Relaxed structures: Pm-3m Ti3AlN(111) on P63/mmc BN(0001)

3 cells of Ti3AlN(111) on 16 of BN(0001), with [11-2] along [11-20]; the film is strained by −0.6% and −0.6% in the plane and +0.7% along its normal. The learned potential PET-MAD placed the film on the substrate, for up to three pairs of terminations. DFT then relaxed up to 6 Å on each side of the interface, with the rest of the substrate held and the rest of the film rigid, and the same atoms of each slab alone.

The interface (15 Al, 96 B, 111 N and 45 Ti atoms), relaxed in r2SCAN+rVV10:
267
Lattice="10.0092 0 0 -5.0046 8.6682 0 0 0 44.8" pbc="T T F"
N 1.268 0.723 7.139
N 3.77 0.723 7.139
N 6.272 0.723 7.139
N 8.774 0.723 7.139
B 0.017 1.445 7.14
B 2.519 1.445 7.14
B 5.021 1.445 7.14
B 7.523 1.445 7.14
N 0.016 2.89 7.139
N 2.519 2.89 7.139
N 5.021 2.89 7.139
N 7.523 2.89 7.139
B -1.234 3.612 7.14
B 1.268 3.612 7.14
B 3.77 3.612 7.14
B 6.272 3.612 7.14
N -1.235 5.057 7.139
N 1.268 5.057 7.139
N 3.77 5.057 7.139
N 6.272 5.057 7.139
B -2.486 5.779 7.14
B 0.017 5.779 7.14
B 2.519 5.779 7.14
B 5.021 5.779 7.14
N -2.486 7.224 7.139
N 0.017 7.224 7.139
N 2.519 7.224 7.139
N 5.021 7.224 7.139
B -3.737 7.946 7.14
B -1.234 7.946 7.14
B 1.268 7.946 7.14
B 3.77 7.946 7.14
B 1.242 0.713 10.463
B 3.744 0.713 10.463
B 6.246 0.713 10.463
B 8.748 0.713 10.463
N -0.01 1.436 10.463
N 2.493 1.436 10.463
N 4.995 1.436 10.463
N 7.497 1.436 10.463
B -0.01 2.88 10.463
B 2.493 2.88 10.463
B 4.995 2.88 10.463
B 7.497 2.88 10.463
N -1.261 3.603 10.463
N 1.241 3.603 10.463
N 3.744 3.603 10.463
N 6.246 3.603 10.463
B -1.261 5.047 10.463
B 1.242 5.047 10.463
B 3.744 5.047 10.463
B 6.246 5.047 10.463
N -2.512 5.77 10.463
N -0.01 5.77 10.463
N 2.493 5.77 10.463
N 4.995 5.77 10.463
B -2.512 7.214 10.463
B -0.01 7.214 10.463
B 2.493 7.214 10.463
B 4.995 7.214 10.463
N -3.763 7.937 10.463
N -1.261 7.937 10.463
N 1.241 7.937 10.463
N 3.744 7.937 10.463
N 1.251 0.722 13.831
N 3.753 0.722 13.831
N 6.256 0.722 13.831
N 8.758 0.722 13.831
B 0 1.445 13.831
B 2.502 1.445 13.831
B 5.005 1.445 13.831
B 7.507 1.445 13.831
N 0 2.889 13.831
N 2.502 2.889 13.831
N 5.005 2.889 13.831
N 7.507 2.889 13.831
B -1.251 3.612 13.831
B 1.251 3.612 13.831
B 3.753 3.612 13.831
B 6.256 3.612 13.831
N -1.251 5.056 13.831
N 1.251 5.056 13.831
N 3.753 5.056 13.831
N 6.256 5.056 13.831
B -2.502 5.779 13.831
B 0 5.779 13.831
B 2.502 5.779 13.831
B 5.005 5.779 13.831
N -2.502 7.223 13.831
N 0 7.223 13.831
N 2.502 7.223 13.831
N 5.005 7.223 13.831
B -3.753 7.946 13.831
B -1.251 7.946 13.831
B 1.251 7.946 13.831
B 3.753 7.946 13.831
B 1.251 0.722 17.067
B 3.753 0.722 17.067
B 6.256 0.722 17.067
B 8.758 0.722 17.067
N 0 1.445 17.067
N 2.502 1.445 17.067
N 5.005 1.445 17.067
N 7.507 1.445 17.067
B 0 2.889 17.067
B 2.502 2.889 17.067
B 5.005 2.889 17.067
B 7.507 2.889 17.067
N -1.251 3.612 17.067
N 1.251 3.612 17.067
N 3.753 3.612 17.067
N 6.256 3.612 17.067
B -1.251 5.056 17.067
B 1.251 5.056 17.067
B 3.753 5.056 17.067
B 6.256 5.056 17.067
N -2.502 5.779 17.067
N 0 5.779 17.067
N 2.502 5.779 17.067
N 5.005 5.779 17.067
B -2.502 7.223 17.067
B 0 7.223 17.067
B 2.502 7.223 17.067
B 5.005 7.223 17.067
N -3.753 7.946 17.067
N -1.251 7.946 17.067
N 1.251 7.946 17.067
N 3.753 7.946 17.067
N 1.247 0.724 20.414
N 3.748 0.724 20.418
N 6.25 0.725 20.414
N 8.753 0.725 20.411
B -0.004 1.446 20.413
B 2.498 1.447 20.416
B 4.999 1.447 20.416
B 7.502 1.447 20.413
N -0.005 2.891 20.416
N 2.497 2.892 20.418
N 5 2.892 20.418
N 7.502 2.892 20.415
B -1.256 3.614 20.416
B 1.246 3.614 20.415
B 3.749 3.614 20.416
B 6.251 3.615 20.415
N -1.255 5.058 20.417
N 1.246 5.059 20.415
N 3.749 5.058 20.414
N 6.25 5.059 20.416
B -2.507 5.78 20.416
B -0.005 5.781 20.415
B 2.498 5.78 20.413
B 4.999 5.782 20.413
N -2.507 7.224 20.415
N -0.004 7.226 20.416
N 2.497 7.225 20.411
N 5 7.227 20.411
B -3.758 7.948 20.413
B -1.256 7.947 20.415
B 1.247 7.949 20.413
B 3.748 7.948 20.409
B 8.744 0.733 23.735
N 7.496 1.457 23.727
N 2.49 5.79 23.724
B 2.492 7.233 23.734
B 4.993 7.235 23.734
N -3.767 7.956 23.725
N 3.742 7.957 23.729
B 1.24 0.73 23.756
B 3.743 0.733 23.785
B 6.247 0.736 23.757
N -0.012 1.455 23.761
N 2.491 1.454 23.782
N 4.994 1.456 23.782
B -0.011 2.9 23.787
B 2.49 2.899 23.785
B 4.994 2.901 23.785
B 7.496 2.9 23.776
N -1.262 3.623 23.795
N 1.24 3.623 23.789
N 3.741 3.622 23.782
N 6.244 3.624 23.788
B -1.262 5.069 23.8
B 1.241 5.069 23.775
B 3.738 5.067 23.755
B 6.244 5.069 23.785
N -2.514 5.791 23.794
N -0.011 5.791 23.794
N 4.991 5.789 23.759
B -2.517 7.237 23.775
B -0.012 7.235 23.785
N -1.263 7.957 23.789
N 1.24 7.958 23.76
N 7.08 2.2 26.835
N 2.075 5.092 26.835
N -2.931 7.98 26.835
Ti 6.227 0.728 27.669
Ti 1.225 0.787 27.664
Ti -1.228 2.203 27.665
Ti 1.224 3.616 27.663
Ti 6.228 3.676 27.658
Ti 3.777 5.09 27.666
Ti 6.229 6.506 27.668
Ti 1.224 6.565 27.664
Ti -1.227 7.981 27.659
Al 3.742 2.199 27.795
Al -1.263 5.088 27.792
Al 3.741 7.978 27.791
N 0.406 2.2 28.898
N 5.411 5.087 28.898
N 0.404 7.978 28.898
Ti 4.575 0.742 30.137
Ti -0.425 0.759 30.136
Ti 2.063 2.195 30.138
Al 7.076 2.194 30.095
Ti -0.428 3.632 30.136
Ti 4.58 3.648 30.136
Al 2.072 5.083 30.095
Ti 7.068 5.083 30.137
Ti -0.426 6.537 30.135
Ti 4.576 6.521 30.137
Al -2.933 7.973 30.095
Ti 2.063 7.973 30.138
N 3.739 2.194 31.315
N -1.266 5.083 31.315
N 3.739 7.973 31.315
Ti 2.902 0.742 32.512
Ti 7.908 0.741 32.518
Al 0.398 2.185 32.514
Ti 5.404 2.186 32.513
Ti 2.904 3.631 32.518
Ti 7.906 3.631 32.512
Ti 0.4 5.075 32.513
Al 5.403 5.075 32.514
Ti -2.101 6.52 32.518
Ti 2.902 6.521 32.512
Al 0.398 7.964 32.514
Ti 5.405 7.964 32.513
N 7.072 2.189 33.701
N 2.067 5.078 33.701
N -2.937 7.968 33.701
Ti 1.234 0.747 34.877
Ti 6.238 0.745 34.878
Al 3.735 2.191 34.886
Ti 8.741 2.188 34.877
Ti 1.233 3.635 34.878
Ti 6.238 3.636 34.877
Al -1.269 5.08 34.886
Ti 3.736 5.078 34.877
Ti 1.233 6.526 34.877
Ti 6.238 6.524 34.878
Ti -1.268 7.967 34.877
Al 3.735 7.97 34.886
N 0.398 2.192 36.058
N 5.403 5.081 36.058
N 0.398 7.971 36.058
Ti 9.567 0.745 37.206
Ti 4.564 0.752 37.205
Ti 2.071 2.189 37.21
Ti -0.441 3.641 37.205
Ti 4.562 3.634 37.206
Ti 7.075 5.078 37.21
Ti -0.442 6.523 37.206
Ti 4.564 6.531 37.205
Ti 2.07 7.968 37.21
Al 7.071 2.192 37.371
Al 2.067 5.082 37.371
Al -2.938 7.971 37.371

The strained slab of Pm-3m Ti3AlN(111) alone (15 Al, 15 N and 45 Ti atoms), relaxed in r2SCAN+rVV10:
75
Lattice="10.0092 0 0 -5.0046 8.6682 0 0 0 24" pbc="T T F"
N 7.08 2.207 6.752
N 2.076 5.096 6.752
N -2.929 7.985 6.752
Ti 6.23 0.734 7.588
Ti 1.226 0.791 7.583
Ti -1.228 2.207 7.583
Ti 1.225 3.623 7.588
Ti 6.23 3.68 7.583
Ti 3.777 5.096 7.583
Ti 6.23 6.513 7.588
Ti 1.226 6.569 7.583
Ti -1.228 7.986 7.583
Al 3.743 2.204 7.715
Al -1.262 5.094 7.715
Al 3.743 7.983 7.715
N 0.406 2.204 8.818
N 5.411 5.094 8.818
N 0.406 7.983 8.818
Al 7.077 2.201 10.015
Al 2.073 5.09 10.015
Al -2.932 7.98 10.015
Ti -0.424 0.764 10.053
Ti 4.578 0.75 10.054
Ti 2.066 2.201 10.055
Ti -0.427 3.639 10.054
Ti 4.58 3.653 10.053
Ti -2.939 5.09 10.055
Ti -0.424 6.543 10.053
Ti 4.578 6.529 10.054
Ti 2.066 7.979 10.055
N 3.74 2.201 11.234
N -1.264 5.091 11.234
N 3.74 7.98 11.234
Ti 2.904 0.751 12.43
Ti 7.91 0.75 12.436
Al 0.4 2.194 12.432
Ti 5.407 2.195 12.431
Ti -2.101 3.64 12.43
Ti 2.906 3.639 12.436
Ti 0.402 5.084 12.431
Al 5.405 5.084 12.432
Ti -2.099 6.529 12.436
Ti 2.904 6.53 12.43
Ti -4.603 7.973 12.431
Al 0.4 7.973 12.432
N 7.074 2.198 13.619
N 2.069 5.087 13.619
N -2.935 7.977 13.619
Ti 1.236 0.756 14.795
Ti 6.24 0.754 14.796
Ti -1.266 2.197 14.795
Al 3.737 2.2 14.804
Ti 1.235 3.644 14.796
Ti 6.24 3.645 14.795
Al -1.267 5.09 14.804
Ti 3.738 5.087 14.795
Ti -3.769 6.533 14.796
Ti 1.236 6.535 14.795
Ti -1.266 7.976 14.795
Al 3.738 7.979 14.804
N 0.4 2.201 15.976
N 5.405 5.09 15.976
N 0.4 7.98 15.976
Ti 4.566 0.761 17.123
Ti 9.569 0.754 17.124
Ti 2.073 2.198 17.128
Ti 4.565 3.643 17.124
Ti -0.439 3.65 17.123
Ti -2.932 5.087 17.128
Ti -0.44 6.532 17.124
Ti 4.566 6.54 17.123
Ti 2.073 7.977 17.128
Al 7.073 2.201 17.289
Al 2.069 5.09 17.289
Al -2.936 7.98 17.289

The interface (15 Al, 96 B, 111 N and 45 Ti atoms), relaxed in r2SCAN+rVV10:
267
Lattice="10.0092 0 0 -5.0046 8.6682 0 0 0 43.2" pbc="T T F"
N 1.268 0.723 6.878
N 3.77 0.723 6.878
N 6.272 0.723 6.878
N 8.774 0.723 6.878
B 0.017 1.445 6.879
B 2.519 1.445 6.879
B 5.021 1.445 6.879
B 7.523 1.445 6.879
N 0.016 2.89 6.878
N 2.519 2.89 6.878
N 5.021 2.89 6.878
N 7.523 2.89 6.878
B -1.234 3.612 6.879
B 1.268 3.612 6.879
B 3.77 3.612 6.879
B 6.272 3.612 6.879
N -1.235 5.057 6.878
N 1.268 5.057 6.878
N 3.77 5.057 6.878
N 6.272 5.057 6.878
B -2.486 5.779 6.879
B 0.017 5.779 6.879
B 2.519 5.779 6.879
B 5.021 5.779 6.879
N -2.486 7.224 6.878
N 0.017 7.224 6.878
N 2.519 7.224 6.878
N 5.021 7.224 6.878
B -3.737 7.946 6.879
B -1.234 7.946 6.879
B 1.268 7.946 6.879
B 3.77 7.946 6.879
B 1.242 0.713 10.201
B 3.744 0.713 10.201
B 6.246 0.713 10.201
B 8.748 0.713 10.201
N -0.01 1.436 10.201
N 2.493 1.436 10.201
N 4.995 1.436 10.201
N 7.497 1.436 10.201
B -0.01 2.88 10.201
B 2.493 2.88 10.201
B 4.995 2.88 10.201
B 7.497 2.88 10.201
N -1.261 3.603 10.201
N 1.241 3.603 10.201
N 3.744 3.603 10.201
N 6.246 3.603 10.201
B -1.261 5.047 10.201
B 1.242 5.047 10.201
B 3.744 5.047 10.201
B 6.246 5.047 10.201
N -2.512 5.77 10.201
N -0.01 5.77 10.201
N 2.493 5.77 10.201
N 4.995 5.77 10.201
B -2.512 7.214 10.201
B -0.01 7.214 10.201
B 2.493 7.214 10.201
B 4.995 7.214 10.201
N -3.763 7.937 10.201
N -1.261 7.937 10.201
N 1.241 7.937 10.201
N 3.744 7.937 10.201
N 1.251 0.722 13.57
N 3.753 0.722 13.57
N 6.256 0.722 13.57
N 8.758 0.722 13.57
B 0 1.445 13.57
B 2.502 1.445 13.57
B 5.005 1.445 13.57
B 7.507 1.445 13.57
N 0 2.889 13.57
N 2.502 2.889 13.57
N 5.005 2.889 13.57
N 7.507 2.889 13.57
B -1.251 3.612 13.57
B 1.251 3.612 13.57
B 3.753 3.612 13.57
B 6.256 3.612 13.57
N -1.251 5.056 13.57
N 1.251 5.056 13.57
N 3.753 5.056 13.57
N 6.256 5.056 13.57
B -2.502 5.779 13.57
B 0 5.779 13.57
B 2.502 5.779 13.57
B 5.005 5.779 13.57
N -2.502 7.223 13.57
N 0 7.223 13.57
N 2.502 7.223 13.57
N 5.005 7.223 13.57
B -3.753 7.946 13.57
B -1.251 7.946 13.57
B 1.251 7.946 13.57
B 3.753 7.946 13.57
B 1.251 0.722 16.806
B 3.753 0.722 16.806
B 6.256 0.722 16.806
B 8.758 0.722 16.806
N 0 1.445 16.806
N 2.502 1.445 16.806
N 5.005 1.445 16.806
N 7.507 1.445 16.806
B 0 2.889 16.806
B 2.502 2.889 16.806
B 5.005 2.889 16.806
B 7.507 2.889 16.806
N -1.251 3.612 16.806
N 1.251 3.612 16.806
N 3.753 3.612 16.806
N 6.256 3.612 16.806
B -1.251 5.056 16.806
B 1.251 5.056 16.806
B 3.753 5.056 16.806
B 6.256 5.056 16.806
N -2.502 5.779 16.806
N 0 5.779 16.806
N 2.502 5.779 16.806
N 5.005 5.779 16.806
B -2.502 7.223 16.806
B 0 7.223 16.806
B 2.502 7.223 16.806
B 5.005 7.223 16.806
N -3.753 7.946 16.806
N -1.251 7.946 16.806
N 1.251 7.946 16.806
N 3.753 7.946 16.806
N -1.278 5.066 20.04
N 1.228 5.065 20.036
B -0.025 5.787 20.038
N -0.025 7.233 20.036
N 1.227 0.732 20.1
N 3.729 0.731 20.08
N 6.231 0.73 20.085
N 8.734 0.734 20.102
B -0.024 1.454 20.102
B 2.478 1.454 20.082
B 4.981 1.454 20.078
B 7.481 1.454 20.095
N -0.023 2.9 20.084
N 2.479 2.898 20.068
N 4.981 2.898 20.077
N 7.484 2.899 20.09
B -1.276 3.622 20.069
B 1.229 3.619 20.057
B 3.73 3.622 20.076
B 6.232 3.619 20.082
N 3.731 5.068 20.068
N 6.232 5.064 20.085
B -2.528 5.789 20.066
B 2.48 5.787 20.052
B 4.982 5.789 20.081
N -2.527 7.235 20.078
N 2.478 7.232 20.07
N 4.978 7.233 20.095
B -3.781 7.955 20.095
B -1.275 7.955 20.059
B 1.226 7.954 20.061
B 3.729 7.958 20.096
N -0.083 5.809 22.937
N 3.729 3.625 23.126
B 1.165 5.099 23.095
B -1.3 5.08 23.211
B -0.05 7.231 23.223
B 2.474 7.255 23.213
B 3.684 0.779 23.296
B -0.043 2.911 23.297
B 4.96 2.928 23.34
N 1.204 3.673 23.288
N -2.565 5.801 23.268
N 2.42 5.793 23.311
B -2.542 7.245 23.321
N 1.218 7.939 23.295
N -1.29 7.997 23.292
N 3.702 7.984 23.261
B 8.687 0.758 23.436
N -0.057 1.482 23.397
N 2.432 1.489 23.427
N 4.942 1.463 23.387
B 2.475 2.935 23.412
N -1.268 3.645 23.407
B 3.691 5.049 23.386
B 6.184 5.095 23.403
N 6.202 3.666 23.502
N 4.914 5.805 23.507
N -3.772 7.946 23.488
B 1.195 0.736 23.626
B 6.2 0.724 23.586
N 7.44 1.476 23.55
B 4.941 7.27 23.65
B 7.472 2.94 23.8
Ti 4.448 0.189 25.527
Ti 1.81 4.512 25.491
Ti -0.793 3.34 25.725
Ti 1.645 7.431 25.671
Ti 7.073 1.499 25.818
Ti 2.007 1.746 25.776
Ti 6.665 4.285 25.837
Ti 4.378 5.933 25.824
Ti -3.364 7.638 25.788
Al 9.283 0.065 26.022
Al 4.233 3.213 26.024
Al -0.669 6.036 25.957
N 0.946 3.124 26.843
N 6.063 5.985 26.923
N 5.974 0.205 26.963
Al 2.655 5.987 28.04
Al 2.66 0.229 28.07
Ti 0.174 1.611 28.072
Ti 5.13 1.72 28.065
Al 7.67 3.057 28.124
Ti -2.334 5.949 28.145
Ti 2.596 3.158 28.175
Ti 0.164 4.526 28.157
Ti 0.083 7.476 28.177
Ti 7.617 0.12 28.253
Ti 5.218 4.577 28.273
Ti 5.219 7.363 28.281
N 9.34 0.216 29.345
N 4.301 3.087 29.341
N -0.684 5.974 29.339
Ti 0.987 0.239 30.547
Ti 3.475 1.612 30.503
Ti 8.508 1.658 30.531
Ti 5.986 3.025 30.534
Al 0.976 3.093 30.534
Ti -1.53 4.522 30.529
Ti 1.012 5.991 30.494
Ti -1.554 7.411 30.522
Al 5.978 0.185 30.556
Ti 3.509 4.53 30.56
Al 6.002 5.968 30.579
Ti 3.526 7.426 30.577
N 2.647 0.188 31.736
N 7.652 3.077 31.736
N 2.647 5.967 31.736
Ti 4.316 0.187 32.925
Al 9.319 0.187 32.91
Ti 1.813 1.632 32.929
Ti 6.818 1.633 32.929
Ti -0.689 3.076 32.925
Al 4.314 3.077 32.91
Ti 1.813 4.522 32.929
Ti 6.817 4.522 32.929
Al -0.69 5.966 32.91
Ti 4.316 5.966 32.925
Ti -3.191 7.412 32.929
Ti 1.813 7.411 32.929
N 5.984 0.189 34.142
N 0.979 3.079 34.142
N 5.984 5.968 34.142
Al 2.643 0.188 35.259
Al 7.648 3.078 35.259
Al 2.643 5.967 35.259
Ti 7.635 0.183 35.386
Ti 0.142 1.642 35.376
Ti 5.149 1.62 35.381
Ti 2.63 3.072 35.386
Ti 0.145 4.51 35.381
Ti 5.146 4.531 35.376
Ti -2.374 5.961 35.386
Ti 0.142 7.42 35.376
Ti 5.149 7.399 35.381
N 9.318 0.187 36.27
N 4.313 3.076 36.27
N -0.692 5.966 36.27

The strained slab of Pm-3m Ti3AlN(111) alone (15 Al, 15 N and 45 Ti atoms), relaxed in r2SCAN+rVV10:
75
Lattice="10.0092 0 0 -5.0046 8.6682 0 0 0 24" pbc="T T F"
Al 9.3 0.23 6.642
Al 4.295 3.118 6.642
Al -0.709 6.009 6.642
Ti 4.298 0.228 6.878
Ti 1.793 1.677 6.88
Ti 6.798 1.671 6.887
Ti -0.706 3.12 6.875
Ti 1.792 4.56 6.886
Ti 6.796 4.567 6.878
Ti 4.299 6.007 6.877
Ti -3.214 7.449 6.883
Ti 1.793 7.457 6.878
N 5.96 0.228 7.996
N 0.955 3.117 7.996
N 5.96 6.006 7.996
Al 2.624 0.226 9.128
Al 7.628 3.116 9.128
Al 2.624 6.005 9.128
Ti 7.627 0.223 9.195
Ti 0.119 1.67 9.189
Ti 5.125 1.668 9.195
Ti 2.621 3.113 9.195
Ti 0.12 4.559 9.193
Ti 5.127 4.559 9.191
Ti -2.381 6.004 9.192
Ti 0.123 7.447 9.19
Ti 5.126 7.449 9.194
N 9.294 0.223 10.371
N 4.289 3.112 10.371
N -0.715 6.002 10.371
Ti 0.955 0.223 11.558
Al 5.956 0.22 11.57
Ti 3.453 1.663 11.563
Ti 8.458 1.667 11.559
Al 0.951 3.11 11.57
Ti 5.959 3.11 11.559
Ti -1.552 4.551 11.56
Ti 3.455 4.557 11.56
Ti 0.955 5.999 11.558
Al 5.957 5.999 11.57
Ti -1.55 7.447 11.558
Ti 3.454 7.44 11.561
N 2.616 0.215 12.759
N 7.621 3.104 12.759
N 2.616 5.994 12.759
Ti 4.285 0.214 13.949
Al 9.288 0.214 13.933
Ti -0.72 3.103 13.949
Al 4.284 3.104 13.933
Al -0.721 5.993 13.933
Ti 4.285 5.993 13.949
Ti 1.782 1.659 13.952
Ti 6.787 1.66 13.952
Ti 1.782 4.549 13.952
Ti 6.787 4.549 13.952
Ti -3.222 7.439 13.952
Ti 1.782 7.438 13.952
N 5.953 0.216 15.165
N 0.948 3.106 15.165
N 5.953 5.995 15.165
Al 2.612 0.215 16.283
Al 7.617 3.105 16.283
Al 2.612 5.994 16.283
Ti 7.604 0.21 16.41
Ti 5.118 1.647 16.405
Ti 0.111 1.669 16.399
Ti 2.599 3.099 16.41
Ti 0.114 4.537 16.405
Ti 5.115 4.558 16.399
Ti -2.405 5.988 16.41
Ti 0.111 7.447 16.399
Ti 5.118 7.426 16.405
N 9.287 0.214 17.293
N 4.282 3.103 17.293
N -0.723 5.993 17.293
